Relaxed surfaces of MgRu2O6 (P42/mnm)

Miller indices refer to the conventional cell with roughly a = 4.6 Å, c = 9.0 Å. A slab's termination, or an adsorbate's site, needn't be the most stable one. Unless it was free, the lattice is the bulk crystal's, which may come from another functional.

A (110) slab (8 Mg, 48 O and 16 Ru atoms, net moment 0.2 μB), relaxed in r2SCAN:
72
Lattice="6.5098 0 0 0 9.024 0 0 0 26.807" pbc="T T F"
O 0 2.865 7.18
O 0 6.168 7.186
O 0 0.003 7.281
Ru 0 1.545 8.389
O 1.992 1.574 8.431
O 4.518 1.574 8.431
Mg 0 4.513 8.38
O 2.065 4.513 8.449
O 4.444 4.513 8.449
Ru 0 7.486 8.396
O 1.992 7.452 8.431
O 4.517 7.452 8.431
Mg 3.255 0.001 8.675
Ru 3.255 2.984 8.675
Ru 3.255 6.04 8.676
O 0 9.013 9.682
O 0 2.952 9.777
O 0 6.072 9.778
O 3.255 2.979 10.514
O 3.255 6.045 10.513
O 3.255 9.023 10.65
Ru 0 2.971 11.69
O 1.196 4.511 11.739
O 5.314 4.511 11.739
Ru 0 6.051 11.69
Mg 0 9.023 11.66
O 1.323 1.583 11.752
O 5.187 1.583 11.752
O 1.323 7.438 11.754
O 5.187 7.438 11.754
Ru 3.255 1.529 11.85
Mg 3.255 4.511 11.899
Ru 3.255 7.494 11.851
O 3.255 -0.001 13.032
O 3.255 2.925 13.142
O 3.255 6.097 13.141
O 0 2.925 13.665
O 0 6.097 13.666
O 0 -0.001 13.775
Mg 0 4.511 14.908
Ru 0 1.529 14.957
Ru 0 7.494 14.956
O 1.932 1.583 15.055
O 4.578 1.583 15.055
Ru 3.255 2.971 15.117
O 2.059 4.511 15.068
O 4.451 4.511 15.068
Ru 3.255 6.051 15.117
O 1.932 7.438 15.053
O 4.578 7.438 15.053
Mg 3.255 9.023 15.147
O 0 9.023 16.157
O 0 2.979 16.293
O 0 6.045 16.294
O 3.255 2.952 17.03
O 3.255 6.072 17.029
O 3.255 9.013 17.125
Mg 0 0.001 18.132
Ru 0 2.984 18.132
Ru 0 6.04 18.131
Ru 3.255 1.545 18.418
O 1.263 1.574 18.376
O 5.247 1.574 18.376
O 1.19 4.513 18.358
Mg 3.255 4.513 18.427
O 5.32 4.513 18.358
O 1.263 7.452 18.376
Ru 3.255 7.486 18.411
O 5.247 7.452 18.376
O 3.255 0.003 19.526
O 3.255 2.865 19.627
O 3.255 6.168 19.621

A (101) slab (6 Mg, 36 O and 12 Ru atoms), relaxed in r2SCAN:
54
Lattice="4.6031 0 0 0 10.1302 0 0 0 25.7057" pbc="T T F"
O 0.268 3.906 6.238
O 2.051 8.971 6.238
O 3.549 1.502 7.21
O 3.373 6.567 7.21
Ru 4.473 2.934 7.571
Ru 2.45 7.999 7.571
O 1.38 2.585 8.549
O 0.939 7.65 8.549
O 3.632 4.136 8.704
O 3.29 9.201 8.704
Mg 2.378 0.834 8.794
Mg 4.545 5.899 8.794
O 0.874 0.234 9.951
O 1.446 5.299 9.951
O 3.338 1.872 10.135
Ru 2.293 3.538 10.095
O 3.584 6.937 10.135
Ru 0.026 8.603 10.095
O 0.994 2.875 11.261
O 1.325 7.94 11.261
Ru 0.012 1.214 11.436
Ru 2.307 6.279 11.436
O 3.2 4.559 11.47
O 3.722 9.624 11.47
O 1.361 0.598 12.723
O 0.958 5.663 12.723
Mg 0.009 3.86 12.787
Mg 2.311 8.925 12.787
O 3.663 2.056 12.85
O 3.26 7.121 12.85
Ru 2.314 1.44 14.137
O 1.421 3.16 14.104
Ru 0.006 6.505 14.137
O 0.899 8.225 14.104
O 3.627 4.844 14.313
O 3.296 9.909 14.313
O 1.037 0.782 15.439
O 1.282 5.847 15.439
Ru 2.328 4.181 15.478
Ru 4.595 9.246 15.478
O 3.175 2.42 15.622
O 3.747 7.485 15.622
Mg 0.076 1.82 16.779
Mg 2.243 6.885 16.779
O 0.989 3.583 16.87
O 1.331 8.648 16.87
O 3.682 0.069 17.024
O 3.241 5.134 17.024
Ru 0.148 4.785 18.003
Ru 2.172 9.85 18.003
O 1.248 1.152 18.364
O 1.072 6.217 18.364
O 4.353 3.813 19.335
O 2.57 8.878 19.335

A (100) slab (6 Mg, 36 O and 12 Ru atoms), relaxed in r2SCAN:
54
Lattice="4.6031 0 0 0 9.024 0 0 0 27.782" pbc="T T F"
O 1.983 2.67 7.016
O 1.592 6.152 7.108
O 1.457 8.993 7.289
Mg 2.282 4.5 8.182
Ru 2.158 7.471 8.155
Ru 2.186 1.469 8.265
O 3.342 0.097 8.754
O 3.307 6.085 8.927
O 3.249 2.951 9.071
O 0.898 1.525 9.523
O 0.825 4.546 9.554
O 0.966 7.491 9.554
Ru 4.554 6.051 10.434
Mg 4.524 0.01 10.493
Ru 4.548 3.021 10.466
O 3.605 1.545 11.345
O 3.69 4.56 11.273
O 3.575 7.45 11.287
O 1.318 2.939 11.804
O 1.289 6.091 11.842
O 1.394 0.014 11.904
Ru 2.268 1.555 12.725
Ru 2.244 7.491 12.746
Mg 2.25 4.531 12.759
O 3.106 0.006 13.563
O 3.209 2.959 13.639
O 3.2 6.117 13.64
O 0.899 1.605 14.142
O 0.907 7.471 14.143
O 0.805 4.518 14.219
Mg 4.551 0.019 15.023
Ru 4.545 2.979 15.036
Ru 4.57 6.067 15.057
O 3.59 1.579 15.94
O 3.696 4.526 15.878
O 3.62 7.451 15.978
O 1.304 6.057 16.437
O 1.389 0.048 16.51
O 1.273 2.938 16.495
Ru 2.253 1.539 17.348
Mg 2.223 4.522 17.29
Ru 2.246 7.533 17.316
O 3.127 0.034 18.228
O 3.267 2.979 18.228
O 3.2 6.037 18.259
O 0.948 7.463 18.711
O 1.006 1.573 18.855
O 1.04 4.609 19.028
Ru 4.488 5.981 19.517
Ru 4.459 2.959 19.627
Mg 4.584 9.012 19.6
O 3.759 4.481 20.493
O 3.893 1.64 20.674
O 4.285 7.182 20.766

A (210) slab (12 Mg, 72 O and 24 Ru atoms, net moment 2 μB), relaxed in r2SCAN with the first 44 atoms held:
108
Lattice="9.024 0 0 0 10.2929 0 0 0 27.4007" pbc="T T F"
O 4.512 2.991 11.366
O 2.935 7.62 11.527
O 6.089 7.62 11.527
O 0 7.58 11.645
Mg 0 4.117 11.742
Ru 2.97 4.117 11.742
Ru 6.054 4.117 11.742
O 0 0.654 11.839
O 2.935 0.615 11.956
O 6.089 0.615 11.956
O 4.512 5.243 12.117
O 1.577 5.361 12.156
O 7.447 5.361 12.156
Ru 1.542 7.205 12.771
Mg 4.512 7.205 12.771
Ru 7.482 7.205 12.771
O 1.577 9.049 13.386
O 7.447 9.049 13.386
O 4.512 9.167 13.425
O 2.935 3.502 13.586
O 6.089 3.502 13.586
O 0 3.463 13.703
Mg 0 0 13.8
Ru 2.97 0 13.8
Ru 6.054 0 13.8
O 0 6.83 13.897
O 2.935 6.79 14.015
O 6.089 6.79 14.015
O 4.512 1.126 14.176
O 1.577 1.244 14.215
O 7.447 1.244 14.215
Ru 1.542 3.088 14.83
Mg 4.512 3.088 14.83
Ru 7.482 3.088 14.83
O 1.577 4.932 15.444
O 7.447 4.932 15.444
O 4.512 5.049 15.483
O 2.935 9.678 15.644
O 6.089 9.678 15.644
O 0 9.639 15.762
Mg 0 6.176 15.859
Ru 2.97 6.176 15.859
Ru 6.054 6.176 15.859
O 0 2.712 15.956
O 1.856 1.318 6.74
O 7.375 1.03 6.997
O 4.561 0.973 7.237
O 6.134 5.566 7.419
O 9.01 5.529 7.534
O 2.79 5.624 7.483
O 4.39 3.323 7.634
Ru 6.08 2.007 7.712
Mg 0.019 2.093 7.658
Ru 3.063 2.042 7.77
O 7.478 3.335 7.947
O 1.54 3.319 8.077
Ru 1.517 5.146 8.615
Mg 4.493 5.204 8.586
Ru 7.451 5.195 8.564
O 1.544 7.117 9.179
O 7.442 7.093 9.169
O 4.504 7.168 9.204
O 3.027 1.432 9.467
O 8.987 1.383 9.527
O 6.048 1.518 9.482
O 0.061 4.851 9.832
Ru 2.97 8.218 9.796
Ru 6.032 8.222 9.767
Mg 9.013 8.224 9.773
O 6.053 4.73 9.88
O 2.966 4.754 9.906
O 4.515 9.415 9.99
O 1.567 9.525 9.971
O 7.434 9.511 9.965
Ru 1.506 1.044 10.719
Ru 7.498 1.045 10.723
Mg 4.507 1.015 10.81
O 1.588 2.86 11.309
O 7.464 2.874 11.336
O 2.954 2.686 16.109
O 6.055 2.68 16.1
O 1.558 7.408 16.223
O 4.503 7.284 16.268
O 7.452 7.392 16.262
Ru 1.506 9.216 16.92
Mg 4.496 9.218 16.911
Ru 7.44 9.217 16.979
O 1.535 0.792 17.624
O 4.492 0.85 17.663
O 7.429 0.788 17.66
O 2.911 5.492 17.671
O 6.062 5.549 17.718
Ru 3 2.036 17.815
Mg 8.992 1.975 17.803
Ru 5.99 2.063 17.819
O 0.086 5.69 17.883
O 8.998 8.866 18.017
O 2.796 8.811 18.074
O 6.116 8.786 18.11
O 4.474 3.125 18.514
O 7.454 3.166 18.5
O 1.507 3.132 18.591
Ru 1.437 4.949 18.912
Mg 4.464 5.123 18.919
Ru 7.431 4.985 18.976
O 8.958 4.795 20.082
O 2.64 5.411 20.082
O 6.114 5.038 20.167
